Relaxed point defects in BiAlO3 (R3c)

Each is one defect in a periodic cell, named by the atoms that it adds and removes. Nearby atoms may have rearranged, and its site needn't be the most stable one. Unless it was free, the lattice is the bulk crystal's, which may come from another functional.

One interstitial Bi atom (Al16Bi17O48, charge +4, atomic moments summing to 0.9 μB), loosely relaxed in r2SCAN+rVV10:
81
Lattice="-5.3555 -9.276 0 -10.711 0 0 -5.3555 -3.092 -8.8485" pbc="T T T"
Al -18.756 -10.849 -8.14
Al -13.397 -10.834 -8.149
Al -16 -6.146 -8.129
Al -10.77 -6.167 -7.99
O -11.789 -11.403 -7.285
O -17.15 -11.346 -7.244
O -18.878 -9.187 -7.215
O -12.04 -7.214 -7.186
O -14.609 -6.897 -7.182
O -16.072 -4.553 -7.243
O -11.025 -4.566 -7.178
O -17.357 -7.03 -7.092
O -9.216 -2.654 -7.126
O -13.641 -9.394 -6.978
O -14.506 -2.47 -7.011
O -9.338 -6.745 -6.944
Bi -16.109 -9.251 -6.805
Bi -10.731 -9.19 -6.815
Bi -8.193 -4.706 -6.841
Bi -13.452 -4.532 -6.793
Al -5.294 -3.093 -6.114
Al -13.415 -7.653 -5.971
Al -10.725 -3.12 -5.958
Al -8.063 -7.711 -5.864
O -6.819 -3.816 -5.136
O -15.838 -10.786 -5.004
O -10.612 -10.819 -4.957
O -17.447 -8.738 -4.993
O -12.076 -8.609 -4.972
O -13.145 -6.108 -4.993
O -9.506 -4.22 -4.983
O -12.255 -3.632 -5.044
Bi -13.679 -10.399 -4.916
O -9.456 -8.513 -4.948
O -14.794 -8.428 -4.895
O -7.8 -6.239 -4.775
O -14.858 -4.046 -4.848
Bi -8.065 -10.689 -4.589
Bi -10.827 -6.247 -4.594
Bi -5.478 -6.086 -4.536
Al -13.292 -4.654 -3.839
Al -16.123 -9.209 -3.683
Al -10.69 -9.195 -3.703
Al -8.207 -4.751 -3.733
Bi -6.217 -2.731 -3.424
O -8.234 -3.056 -2.863
O -17.336 -10.232 -2.782
O -5.624 -7.624 -2.765
O -11.818 -5.23 -2.837
O -6.475 -5.142 -2.755
O -12.043 -10.066 -2.695
O -9.272 -10.016 -2.715
O -14.649 -9.864 -2.688
O -10.851 -7.659 -2.743
O -14.543 -5.611 -2.664
O -13.312 -3.067 -2.73
O -9.248 -5.599 -2.546
Bi -10.801 -3.048 -2.365
Bi -13.481 -7.791 -2.325
Bi -8.156 -7.642 -2.306
Bi -4.405 -3.681 -1.757
Al -10.712 -6.205 -1.527
Al -8.06 -1.515 -1.503
Al -2.591 -1.425 -1.503
Al -5.449 -6.347 -1.426
O -12.269 -6.805 -0.602
O -6.983 -6.759 -0.563
O -6.671 -2.629 -0.603
O -9.378 -2.389 -0.58
O -13.147 -9.288 -0.455
O -7.763 -9.194 -0.533
O -14.853 -7.319 -0.535
O -10.748 -4.65 -0.459
O -11.975 -2.375 -0.549
O -9.542 -7.234 -0.446
O -3.961 -2.161 -0.302
Bi -16.173 -9.333 -0.205
Bi -10.749 -9.266 -0.155
O -5.159 -4.877 -0.223
Bi -8.018 -4.413 -0.237
Bi -12.993 -4.752 -0.011

One interstitial Bi atom (Al16Bi17O48, charge +2, atomic moments summing to 0.9 μB), loosely relaxed in r2SCAN+rVV10:
81
Lattice="-5.3555 -9.276 0 -10.711 0 0 -5.3555 -3.092 -8.8485" pbc="T T T"
Bi -18.235 -7.908 -8.8
Al -13.406 -10.838 -8.161
Al -18.763 -10.874 -8.134
Al -15.984 -6.143 -8.136
Al -10.785 -6.147 -8.006
O -11.801 -11.374 -7.257
O -16.161 -4.54 -7.262
O -17.171 -11.35 -7.221
O -14.576 -6.841 -7.183
O -11.041 -4.555 -7.19
O -8.228 -9.246 -7.145
O -12.026 -7.163 -7.114
O -9.226 -2.624 -7.124
O -13.64 -9.354 -7.03
O -17.29 -7.029 -7.003
O -9.297 -6.759 -7.041
O -14.542 -2.499 -7.026
Bi -8.157 -4.67 -6.894
Bi -16.068 -9.265 -6.761
Bi -10.694 -9.183 -6.843
Bi -13.442 -4.56 -6.843
Al -5.334 -3.09 -6.075
Al -13.413 -7.664 -5.96
Al -10.729 -3.115 -5.979
Al -8.061 -7.705 -5.852
O -6.839 -3.832 -5.111
O -12.257 -3.673 -5.092
O -15.844 -10.799 -4.981
O -17.471 -8.751 -4.962
O -9.508 -8.413 -4.951
O -13.143 -6.131 -4.977
O -9.511 -4.194 -5
O -10.53 -10.797 -4.939
O -12.129 -8.655 -4.942
O -14.829 -8.425 -4.932
O -14.865 -4.073 -4.89
Bi -13.632 -10.453 -4.838
O -7.831 -6.243 -4.772
Bi -8.101 -10.751 -4.623
Bi -10.789 -6.22 -4.601
Bi -5.477 -6.076 -4.557
Al -13.304 -4.66 -3.879
Al -8.182 -4.7 -3.768
Al -16.128 -9.214 -3.682
Al -10.705 -9.196 -3.722
Bi -6.102 -2.771 -3.267
O -13.278 -2.998 -2.888
O -10.855 -7.632 -2.781
O -5.639 -7.636 -2.767
O -14.571 -5.703 -2.76
O -11.856 -5.231 -2.808
O -6.506 -5.164 -2.756
O -8.256 -3.041 -2.826
O -17.274 -10.209 -2.687
O -9.227 -9.936 -2.73
O -14.607 -9.845 -2.744
O -12.015 -10.015 -2.619
O -9.252 -5.599 -2.603
Bi -13.438 -7.753 -2.365
Bi -8.148 -7.646 -2.369
Bi -10.825 -3.041 -2.377
Bi -4.199 -3.769 -1.616
Al -5.477 -6.338 -1.455
Al -10.679 -6.209 -1.54
Al -8.089 -1.516 -1.502
Al -2.597 -1.393 -1.504
O -12.223 -6.896 -0.616
O -7.003 -6.804 -0.597
O -6.745 -2.593 -0.561
O -9.481 -2.291 -0.595
O -7.726 -9.217 -0.484
O -14.844 -7.265 -0.537
O -9.521 -7.262 -0.493
O -10.636 -4.675 -0.452
O -12.078 -2.506 -0.549
O -13.212 -9.321 -0.402
O -4.029 -1.992 -0.29
Bi -16.137 -9.3 -0.197
Bi -10.79 -9.276 -0.202
O -5.397 -4.902 -0.197
Bi -7.936 -4.487 -0.221

O in place of one Al atom (Al15Bi16O49, charge +1), loosely relaxed in r2SCAN+rVV10:
80
Lattice="-5.3555 -9.276 0 -10.711 0 0 -5.3555 -3.092 -8.8485" pbc="T T T"
Bi -5.369 -3.043 -8.665
Al -18.648 -10.752 -8.179
Al -16.078 -6.214 -8.163
Al -13.422 -10.777 -8.115
Al -10.697 -6.175 -8.114
O -14.419 -2.597 -7.283
O -17.154 -11.363 -7.219
O -13.677 -9.175 -7.175
O -8.241 -9.228 -7.16
O -17.331 -7.211 -7.182
O -14.559 -6.756 -7.173
O -5.69 -4.691 -7.231
O -11.958 -11.265 -7.148
O -11.946 -7.221 -7.127
O -9.259 -6.836 -7.142
O -10.998 -4.592 -7.131
O -9.265 -2.55 -7.085
Bi -13.344 -4.641 -6.874
Bi -16.065 -9.244 -6.754
Bi -10.756 -9.184 -6.83
Bi -7.851 -4.552 -6.698
Al -13.409 -7.704 -5.912
Al -8.08 -7.749 -5.942
Al -10.725 -3.069 -5.914
O -4.981 -3.083 -5.494
O -12.102 -8.836 -4.979
O -9.565 -8.484 -4.966
O -13.146 -6.079 -4.951
O -14.958 -4.154 -4.986
O -12.339 -3.612 -5.018
O -15.907 -10.749 -4.925
O -17.484 -8.658 -4.924
O -14.89 -8.289 -4.936
O -7.845 -6.17 -4.94
O -7.086 -3.691 -4.85
O -9.623 -4.103 -4.811
O -4.876 -2.012 -4.714
Bi -13.35 -10.854 -4.576
Bi -18.58 -10.739 -4.512
Bi -5.49 -6.257 -4.515
Bi -10.678 -6.103 -4.543
Al -16.013 -9.262 -3.681
Al -13.31 -4.626 -3.659
Al -10.731 -9.128 -3.616
Al -8.096 -4.649 -3.635
O -14.637 -5.578 -2.764
O -11.815 -5.155 -2.775
O -2.934 -3 -2.809
O -6.562 -1.073 -2.831
O -17.339 -10.211 -2.728
O -14.54 -9.856 -2.734
O -9.255 -9.856 -2.741
O -5.561 -7.653 -2.745
O -11.012 -7.631 -2.703
O -9.276 -5.701 -2.703
O -6.554 -5.255 -2.738
O -8.3 -3.05 -2.667
Bi -8.004 -7.751 -2.262
Bi -13.463 -7.698 -2.306
Bi -5.351 -3.11 -2.282
Bi -10.674 -3.027 -2.292
Al -10.712 -6.164 -1.5
Al -5.369 -6.169 -1.487
Al -2.692 -1.552 -1.49
Al -8.031 -1.524 -1.503
O -13.027 -9.195 -0.603
O -12.222 -6.692 -0.557
O -12.147 -2.596 -0.586
O -7.861 -9.255 -0.487
O -9.49 -7.201 -0.497
O -14.787 -7.143 -0.54
O -6.894 -6.759 -0.548
O -10.419 -4.578 -0.541
O -5.168 -4.617 -0.484
O -6.779 -2.529 -0.497
O -4.18 -2.193 -0.536
O -9.519 -2.099 -0.504
Bi -10.624 -9.26 -0.093
Bi -13.406 -4.612 -0.089
Bi -8.065 -4.6 -0.123

O in place of one Al atom (Al15Bi16O49, charge +3), loosely relaxed in r2SCAN+rVV10:
80
Lattice="-5.3555 -9.276 0 -10.711 0 0 -5.3555 -3.092 -8.8485" pbc="T T T"
Bi -5.363 -3.083 -8.508
Al -18.669 -10.839 -8.2
Al -13.421 -10.75 -8.181
Al -16.118 -6.226 -8.166
Al -10.707 -6.17 -8.074
O -17.181 -11.391 -7.205
O -11.911 -11.183 -7.242
O -8.319 -9.272 -7.233
O -13.676 -9.17 -7.207
O -17.33 -7.238 -7.167
O -14.566 -6.678 -7.166
O -5.745 -4.7 -7.189
O -14.453 -2.631 -7.225
O -11.949 -7.202 -7.135
O -9.252 -6.836 -7.126
O -10.931 -4.59 -7.135
O -9.203 -2.571 -7.136
Bi -10.704 -9.156 -6.858
Bi -16.07 -9.262 -6.807
Bi -13.434 -4.613 -6.715
Bi -8.02 -4.619 -6.739
Al -8.059 -7.767 -5.943
Al -13.384 -7.725 -5.939
Al -10.689 -3.098 -5.945
O -15.828 -10.766 -4.984
O -17.519 -8.796 -4.994
O -12.123 -8.832 -4.955
O -9.556 -8.442 -4.96
O -14.922 -8.272 -5.003
O -10.426 -10.867 -4.937
O -13.017 -6.227 -4.859
O -7.807 -6.186 -4.906
O -14.669 -4.382 -4.888
O -12.194 -3.629 -4.924
O -7.188 -3.621 -4.947
O -9.548 -4.125 -4.845
Bi -16.131 -6.153 -4.666
O -5.325 -2.844 -4.733
Bi -18.576 -10.825 -4.59
Bi -13.455 -10.768 -4.646
Bi -10.691 -6.169 -4.554
Al -16.052 -9.234 -3.741
Al -10.69 -9.22 -3.641
Al -13.35 -4.711 -3.632
Al -8.097 -4.605 -3.637
O -5.696 -7.612 -2.853
O -14.511 -9.805 -2.821
O -6.44 -5.039 -2.801
O -6.516 -1.15 -2.802
O -11.963 -1.066 -2.824
O -9.21 -9.887 -2.694
O -10.983 -7.674 -2.728
O -9.221 -5.7 -2.666
O -11.803 -5.184 -2.733
O -3.043 -3.088 -2.736
O -14.573 -5.716 -2.604
O -8.369 -3.044 -2.606
Bi -13.375 -7.721 -2.42
Bi -8.033 -7.718 -2.397
Bi -10.71 -3.101 -2.388
Bi -5.336 -3.092 -2.228
Al -5.383 -6.229 -1.556
Al -10.7 -6.189 -1.488
Al -2.635 -1.573 -1.52
Al -8.05 -1.49 -1.542
O -6.978 -6.679 -0.668
O -12.998 -9.189 -0.643
O -12.28 -6.71 -0.574
O -12.142 -2.66 -0.605
O -7.51 -9.293 -0.522
O -15.022 -7.455 -0.534
O -9.499 -7.282 -0.515
O -10.381 -4.573 -0.52
O -5.151 -4.644 -0.506
O -6.754 -2.519 -0.533
O -4.152 -2.183 -0.511
O -9.644 -1.814 -0.506
Bi -8.034 -4.606 -0.154
Bi -10.714 -9.294 -0.119
Bi -13.406 -4.624 -0.137

O in place of one Al atom (Al15Bi16O49, charge -1), loosely relaxed in r2SCAN+rVV10:
80
Lattice="-5.3555 -9.276 0 -10.711 0 0 -5.3555 -3.092 -8.8485" pbc="T T T"
Bi -5.36 -3.066 -8.661
Al -18.679 -10.789 -8.191
Al -13.453 -10.772 -8.171
Al -16.066 -6.227 -8.147
Al -10.703 -6.17 -8.089
O -17.188 -11.378 -7.217
O -11.972 -11.256 -7.238
O -13.672 -9.173 -7.219
O -8.255 -9.224 -7.19
O -17.316 -7.234 -7.183
O -5.631 -4.709 -7.167
O -10.941 -4.58 -7.157
O -14.478 -2.541 -7.227
O -11.944 -7.216 -7.141
O -14.569 -6.769 -7.124
O -9.213 -6.788 -7.146
O -9.271 -2.527 -7.11
Bi -10.733 -9.299 -6.856
Bi -16.069 -9.26 -6.753
Bi -7.888 -4.564 -6.75
Bi -13.544 -4.522 -6.729
Al -13.375 -7.726 -5.92
Al -8.063 -7.738 -5.936
Al -10.702 -3.11 -5.941
O -10.422 -10.751 -4.991
O -12.113 -8.839 -5.013
O -14.874 -8.358 -4.952
O -9.548 -8.391 -4.958
O -7.766 -6.123 -4.974
O -12.233 -3.661 -4.995
O -15.934 -10.782 -4.93
O -17.496 -8.713 -4.95
O -14.69 -4.321 -4.871
O -9.544 -4.114 -4.861
O -7.138 -3.6 -4.929
O -5.332 -2.809 -4.946
O -13.037 -6.239 -4.841
Bi -13.455 -10.776 -4.556
Bi -10.706 -6.17 -4.569
Bi -16.095 -6.145 -4.569
Bi -18.582 -10.818 -4.518
Al -16.058 -9.235 -3.691
Al -10.715 -9.227 -3.668
Al -13.327 -4.672 -3.656
Al -8.087 -4.638 -3.661
O -10.996 -7.668 -2.758
O -5.589 -7.641 -2.763
O -11.795 -5.174 -2.764
O -6.48 -5.173 -2.809
O -2.878 -3.029 -2.764
O -6.612 -1.072 -2.824
O -17.356 -10.221 -2.746
O -14.599 -9.885 -2.722
O -9.257 -9.897 -2.722
O -14.578 -5.653 -2.653
O -9.236 -5.709 -2.708
O -8.313 -3.062 -2.669
Bi -8.02 -7.763 -2.306
Bi -13.431 -7.72 -2.32
Bi -5.324 -3.095 -2.285
Bi -10.674 -3.047 -2.289
Al -10.703 -6.181 -1.519
Al -5.354 -6.184 -1.51
Al -8.025 -1.541 -1.495
Al -2.678 -1.549 -1.486
O -13.057 -9.218 -0.591
O -12.238 -6.722 -0.587
O -6.923 -6.72 -0.617
O -7.849 -9.241 -0.512
O -14.83 -7.199 -0.518
O -9.506 -7.218 -0.531
O -10.426 -4.597 -0.536
O -5.14 -4.625 -0.486
O -12.12 -2.566 -0.549
O -6.735 -2.52 -0.524
O -9.488 -2.155 -0.482
O -4.137 -2.198 -0.506
Bi -8.032 -4.556 -0.103
Bi -2.717 -4.618 -0.094
Bi -5.322 -0.04 -0.083

O in place of one Al atom (Al15Bi16O49, charge -3), loosely relaxed in r2SCAN+rVV10:
80
Lattice="-5.3555 -9.276 0 -10.711 0 0 -5.3555 -3.092 -8.8485" pbc="T T T"
Bi -5.401 -3.084 -8.749
Al -18.69 -10.794 -8.207
Al -13.453 -10.776 -8.223
Al -16.058 -6.271 -8.174
Al -10.724 -6.2 -8.136
O -12 -11.333 -7.259
O -16.105 -4.701 -7.254
O -19.912 -11.675 -7.175
O -17.221 -11.406 -7.232
O -13.692 -9.204 -7.247
O -8.231 -9.176 -7.188
O -10.873 -4.586 -7.199
O -9.288 -2.56 -7.206
O -17.286 -7.159 -7.092
O -11.958 -7.185 -7.134
O -14.552 -6.789 -7.118
O -9.179 -6.701 -7.14
Bi -8.157 -4.585 -6.877
Bi -10.641 -9.601 -6.698
Bi -16.091 -9.254 -6.738
Bi -13.806 -4.476 -6.705
Al -10.76 -3.112 -5.969
Al -13.361 -7.752 -5.929
Al -8.052 -7.705 -5.919
O -15.92 -10.811 -4.979
O -12.137 -8.87 -5.008
O -14.878 -8.415 -4.995
O -6.876 -4.162 -4.995
O -9.426 -4.086 -5.018
O -12.216 -3.747 -4.987
O -17.507 -8.732 -4.938
O -9.551 -8.14 -4.904
O -7.805 -6.216 -4.857
O -10.16 -10.517 -4.827
O -14.72 -4.301 -4.786
O -13.071 -6.35 -4.738
Bi -5.476 -6.076 -4.666
O -6.198 -2.907 -4.742
Bi -13.379 -10.787 -4.589
Bi -10.768 -6.191 -4.623
Bi -13.322 -1.607 -4.569
Al -16.055 -9.26 -3.719
Al -10.646 -9.19 -3.686
Al -13.329 -4.694 -3.661
Al -8.102 -4.708 -3.686
O -14.563 -9.936 -2.778
O -16.229 -7.65 -2.767
O -11.039 -7.615 -2.804
O -6.429 -5.172 -2.758
O -8.167 -3.076 -2.806
O -2.869 -2.992 -2.767
O -6.57 -0.984 -2.757
O -9.261 -5.664 -2.693
O -11.81 -5.128 -2.709
O -11.929 -0.982 -2.716
O -9.186 -9.756 -2.626
O -14.489 -5.616 -2.52
Bi -5.389 -3.042 -2.524
Bi -13.466 -7.687 -2.371
Bi -8.002 -7.733 -2.372
Bi -10.689 -3.026 -2.323
Al -10.713 -6.174 -1.523
Al -5.334 -6.164 -1.497
Al -8.004 -1.548 -1.528
Al -2.661 -1.524 -1.5
O -13.141 -9.25 -0.55
O -9.492 -7.267 -0.603
O -12.258 -6.752 -0.601
O -6.907 -6.712 -0.615
O -12.072 -2.562 -0.574
O -6.699 -2.514 -0.572
O -9.434 -2.263 -0.587
O -7.73 -9.232 -0.517
O -14.835 -7.187 -0.492
O -10.433 -4.66 -0.47
O -4.074 -2.13 -0.458
O -5.085 -4.62 -0.441
Bi -2.788 -4.644 -0.156
Bi -7.999 -4.563 -0.076
Bi -5.394 -0.095 -0.146

O in place of one Al atom (Al15Bi16O49, charge -5), loosely relaxed in r2SCAN+rVV10:
80
Lattice="-5.3555 -9.276 0 -10.711 0 0 -5.3555 -3.092 -8.8485" pbc="T T T"
Bi -5.372 -3.066 -8.734
Al -18.727 -10.744 -8.254
Al -13.506 -10.752 -8.192
Al -16.086 -6.194 -8.162
Al -10.732 -6.156 -8.127
O -17.236 -11.374 -7.264
O -13.649 -9.152 -7.265
O -12.077 -11.36 -7.209
O -17.299 -7.2 -7.155
O -14.545 -6.787 -7.23
O -9.199 -6.732 -7.239
O -10.827 -4.532 -7.198
O -14.512 -2.524 -7.222
O -14.712 -11.673 -7.087
O -8.281 -9.22 -7.146
O -11.961 -7.107 -7.062
O -5.604 -4.684 -7.137
Bi -13.52 -4.548 -6.942
Bi -10.774 -9.423 -6.806
Bi -16.167 -9.264 -6.719
Bi -7.781 -4.384 -6.665
Al -8.115 -7.676 -5.99
Al -13.362 -7.764 -5.923
Al -10.754 -3.064 -5.922
O -14.48 -5.127 -5.188
O -12.216 -8.955 -5.05
O -12.301 -3.774 -5.098
O -10.411 -10.534 -5.034
O -14.923 -8.329 -5.027
O -9.607 -8.164 -4.966
O -7.91 -6.04 -5.041
O -16.017 -10.731 -4.93
O -17.522 -8.566 -4.925
O -9.558 -3.91 -4.782
O -6.971 -3.674 -4.767
Bi -5.522 -6.255 -4.703
Bi -2.978 -1.652 -4.667
O -12.848 -6.639 -4.558
Bi -10.729 -6.112 -4.632
Bi -8.031 -1.614 -4.56
O -4.132 -3.262 -3.977
Al -10.727 -9.222 -3.771
Al -16.089 -9.272 -3.687
Al -13.478 -4.553 -3.72
Al -8.118 -4.635 -3.654
O -14.554 -9.912 -2.8
O -9.215 -9.891 -2.797
O -11.011 -7.709 -2.752
O -16.176 -7.628 -2.786
O -6.538 -5.316 -2.774
O -11.761 -5.159 -2.807
O -6.599 -1.057 -2.82
O -9.243 -5.728 -2.718
O -8.213 -3.099 -2.565
O -13.047 -3.034 -2.579
O -17.295 -10.018 -2.537
Bi -13.376 -7.599 -2.486
O -14.51 -5.557 -2.522
Bi -7.952 -7.815 -2.363
Bi -5.577 -3.135 -2.437
Bi -10.862 -3.028 -2.371
Al -10.707 -6.153 -1.55
Al -5.347 -6.199 -1.505
Al -8.076 -1.502 -1.489
Al -2.654 -1.515 -1.51
O -4.146 -2.298 -0.664
O -13.058 -9.192 -0.599
O -6.91 -6.842 -0.62
O -12.266 -6.673 -0.618
O -10.441 -4.535 -0.576
O -8.019 -9.239 -0.482
O -14.887 -7.199 -0.455
O -9.55 -7.174 -0.529
O -5.229 -4.66 -0.438
O -12.135 -2.468 -0.398
O -6.84 -2.459 -0.378
O -9.521 -2.033 -0.438
Bi -2.832 -4.449 -0.21
Bi -10.704 -9.273 -0.11
Bi -8.037 -4.526 -0.123

O in place of one Al atom (Al15Bi16O49, charge +2, atomic moments summing to 0.9 μB), loosely relaxed in r2SCAN+rVV10:
80
Lattice="-5.3555 -9.276 0 -10.711 0 0 -5.3555 -3.092 -8.8485" pbc="T T T"
Bi -5.367 -3.084 -8.504
Al -18.668 -10.837 -8.199
Al -13.428 -10.75 -8.186
Al -16.116 -6.232 -8.163
Al -10.707 -6.168 -8.083
O -17.182 -11.392 -7.212
O -11.923 -11.196 -7.244
O -8.319 -9.271 -7.231
O -13.682 -9.167 -7.221
O -17.326 -7.251 -7.177
O -14.568 -6.692 -7.173
O -5.736 -4.703 -7.185
O -14.454 -2.627 -7.227
O -11.95 -7.204 -7.128
O -9.246 -6.831 -7.129
O -10.924 -4.59 -7.133
O -9.209 -2.57 -7.148
Bi -10.704 -9.169 -6.852
Bi -16.072 -9.266 -6.796
Bi -13.438 -4.615 -6.701
Bi -8.027 -4.616 -6.721
Al -8.06 -7.771 -5.948
Al -13.393 -7.721 -5.935
Al -10.69 -3.098 -5.946
O -15.844 -10.769 -4.984
O -10.411 -10.81 -4.956
O -17.514 -8.785 -4.994
O -12.133 -8.83 -4.977
O -9.556 -8.422 -4.955
O -14.918 -8.299 -5.005
O -7.788 -6.182 -4.925
O -14.683 -4.36 -4.871
O -9.543 -4.123 -4.851
O -12.202 -3.633 -4.943
O -7.17 -3.616 -4.925
O -13.03 -6.228 -4.848
O -5.323 -2.828 -4.846
Bi -18.584 -10.839 -4.564
Bi -13.435 -10.765 -4.623
Bi -10.701 -6.171 -4.568
Bi -5.435 -6.148 -4.639
Al -16.054 -9.242 -3.735
Al -10.694 -9.227 -3.646
Al -13.355 -4.701 -3.629
Al -8.093 -4.609 -3.632
O -14.528 -9.829 -2.812
O -5.666 -7.623 -2.842
O -6.462 -5.111 -2.805
O -2.974 -3.061 -2.755
O -6.555 -1.12 -2.816
O -11.963 -1.043 -2.815
O -9.217 -9.872 -2.678
O -11.003 -7.669 -2.745
O -9.228 -5.718 -2.69
O -11.796 -5.173 -2.747
O -14.562 -5.704 -2.575
O -8.359 -3.058 -2.59
Bi -13.388 -7.73 -2.412
Bi -8.02 -7.732 -2.395
Bi -10.71 -3.082 -2.381
Bi -5.335 -3.097 -2.255
Al -10.702 -6.188 -1.5
Al -5.391 -6.219 -1.548
Al -2.635 -1.577 -1.516
Al -8.039 -1.493 -1.534
O -6.979 -6.691 -0.657
O -13.008 -9.189 -0.631
O -12.287 -6.707 -0.582
O -12.131 -2.655 -0.595
O -7.508 -9.29 -0.518
O -15.023 -7.456 -0.529
O -9.496 -7.292 -0.54
O -5.154 -4.659 -0.476
O -10.368 -4.569 -0.534
O -6.761 -2.503 -0.509
O -4.125 -2.184 -0.496
O -9.64 -1.818 -0.497
Bi -8.015 -4.595 -0.153
Bi -13.422 -4.618 -0.14
Bi -5.361 -0.044 -0.116

O in place of one Al atom (Al15Bi16O49, charge -2, atomic moments summing to 0.9 μB), loosely relaxed in r2SCAN+rVV10:
80
Lattice="-5.3555 -9.276 0 -10.711 0 0 -5.3555 -3.092 -8.8485" pbc="T T T"
Bi -5.402 -3.084 -8.739
Al -18.693 -10.797 -8.205
Al -13.449 -10.784 -8.21
Al -16.05 -6.263 -8.179
Al -10.725 -6.21 -8.111
O -19.907 -11.694 -7.192
O -17.214 -11.412 -7.234
O -11.992 -11.335 -7.242
O -13.681 -9.206 -7.25
O -8.224 -9.192 -7.189
O -16.097 -4.71 -7.236
O -10.819 -4.59 -7.189
O -9.292 -2.537 -7.183
O -17.296 -7.189 -7.15
O -11.953 -7.193 -7.137
O -14.56 -6.811 -7.121
O -9.183 -6.729 -7.141
Bi -8.209 -4.603 -6.878
Bi -16.092 -9.24 -6.752
Bi -10.666 -9.563 -6.728
Bi -13.814 -4.481 -6.721
Al -10.753 -3.113 -5.963
Al -13.353 -7.744 -5.94
Al -8.042 -7.711 -5.922
O -15.931 -10.812 -4.964
O -12.126 -8.861 -5.016
O -17.486 -8.708 -4.95
O -14.847 -8.446 -4.988
O -9.4 -4.082 -5.002
O -6.79 -4.048 -5.032
O -12.213 -3.724 -4.986
O -10.195 -10.591 -4.875
O -9.531 -8.211 -4.904
O -7.769 -6.154 -4.925
O -13.073 -6.329 -4.765
O -14.72 -4.26 -4.796
Bi -13.494 -10.688 -4.589
Bi -10.777 -6.224 -4.604
Bi -5.431 -6.064 -4.619
O -6.274 -2.844 -4.597
Bi -13.306 -1.616 -4.552
Al -16.084 -9.234 -3.711
Al -10.675 -9.232 -3.686
Al -13.325 -4.689 -3.673
Al -8.095 -4.698 -3.686
O -14.582 -9.92 -2.773
O -11.025 -7.634 -2.808
O -5.531 -7.639 -2.77
O -6.445 -5.168 -2.78
O -8.214 -3.072 -2.806
O -2.855 -3.004 -2.764
O -6.58 -0.998 -2.758
O -9.25 -5.688 -2.711
O -11.801 -5.152 -2.732
O -11.947 -0.965 -2.725
O -9.21 -9.811 -2.65
O -14.521 -5.612 -2.566
Bi -8.027 -7.758 -2.356
Bi -13.462 -7.683 -2.366
Bi -5.321 -3.061 -2.348
Bi -10.676 -3.031 -2.32
Al -10.707 -6.181 -1.532
Al -5.345 -6.178 -1.504
Al -7.995 -1.553 -1.536
Al -2.642 -1.528 -1.501
O -13.123 -9.241 -0.567
O -9.496 -7.267 -0.597
O -12.247 -6.749 -0.599
O -6.914 -6.721 -0.622
O -12.067 -2.558 -0.561
O -6.692 -2.509 -0.552
O -9.428 -2.251 -0.583
O -7.758 -9.243 -0.507
O -14.826 -7.18 -0.505
O -10.427 -4.65 -0.502
O -5.104 -4.61 -0.471
O -4.068 -2.16 -0.475
Bi -8.009 -4.577 -0.085
Bi -2.752 -4.647 -0.127
Bi -5.404 -0.069 -0.147

O in place of one Al atom (Al15Bi16O49, charge -4, atomic moments summing to 0.9 μB), relaxed in r2SCAN+rVV10:
80
Lattice="-5.3555 -9.276 0 -10.711 0 0 -5.3555 -3.092 -8.8485" pbc="T T T"
Bi -5.388 -3.064 -8.725
Al -18.714 -10.757 -8.242
Al -13.5 -10.747 -8.176
Al -16.08 -6.202 -8.17
Al -10.707 -6.17 -8.124
O -17.239 -11.401 -7.251
O -13.647 -9.135 -7.262
O -12.08 -11.341 -7.188
O -8.255 -9.217 -7.163
O -17.288 -7.21 -7.158
O -9.193 -6.754 -7.223
O -14.527 -6.739 -7.196
O -5.678 -4.677 -7.201
O -10.823 -4.538 -7.208
O -14.512 -2.521 -7.216
O -14.714 -11.663 -7.07
O -11.953 -7.092 -7.06
Bi -13.438 -4.509 -7.027
Bi -10.787 -9.434 -6.749
Bi -16.156 -9.278 -6.705
Bi -7.819 -4.382 -6.669
Al -8.111 -7.692 -5.979
Al -13.372 -7.717 -5.918
Al -10.751 -3.068 -5.912
O -14.559 -4.989 -5.259
O -12.305 -3.79 -5.125
O -10.462 -10.563 -4.972
O -12.205 -8.867 -5.026
O -14.917 -8.335 -5.024
O -9.582 -8.195 -4.955
O -7.892 -6.06 -5.023
O -16.032 -10.749 -4.898
O -17.503 -8.559 -4.919
O -9.58 -3.953 -4.782
O -7 -3.669 -4.79
Bi -5.579 -6.292 -4.675
Bi -2.97 -1.713 -4.657
O -12.945 -6.493 -4.58
Bi -10.708 -6.134 -4.608
Bi -7.99 -1.593 -4.551
O -4.163 -3.438 -4.115
Al -13.418 -4.666 -3.759
Al -16.087 -9.274 -3.675
Al -10.721 -9.215 -3.741
Al -8.126 -4.618 -3.654
O -14.559 -9.891 -2.786
O -9.235 -9.903 -2.77
O -11.011 -7.667 -2.775
O -16.179 -7.609 -2.792
O -6.521 -5.268 -2.773
O -11.773 -5.119 -2.774
O -6.615 -1.023 -2.796
O -9.242 -5.72 -2.722
O -13.108 -2.937 -2.734
O -8.197 -3.074 -2.587
O -17.292 -9.98 -2.499
O -14.504 -5.559 -2.535
Bi -13.411 -7.619 -2.445
Bi -5.572 -3.132 -2.396
Bi -10.885 -3.007 -2.377
Bi -7.965 -7.847 -2.334
Al -5.345 -6.191 -1.506
Al -10.692 -6.145 -1.539
Al -8.08 -1.492 -1.5
Al -2.665 -1.527 -1.506
O -13.065 -9.195 -0.58
O -6.897 -6.846 -0.619
O -12.24 -6.687 -0.607
O -4.143 -2.292 -0.648
O -14.847 -7.178 -0.482
O -9.522 -7.193 -0.546
O -10.394 -4.559 -0.546
O -5.233 -4.644 -0.46
O -12.123 -2.56 -0.496
O -8.008 -9.268 -0.441
O -6.809 -2.46 -0.423
O -9.512 -2.026 -0.433
Bi -2.819 -4.548 -0.165
Bi -10.674 -9.29 -0.11
Bi -8.043 -4.542 -0.109
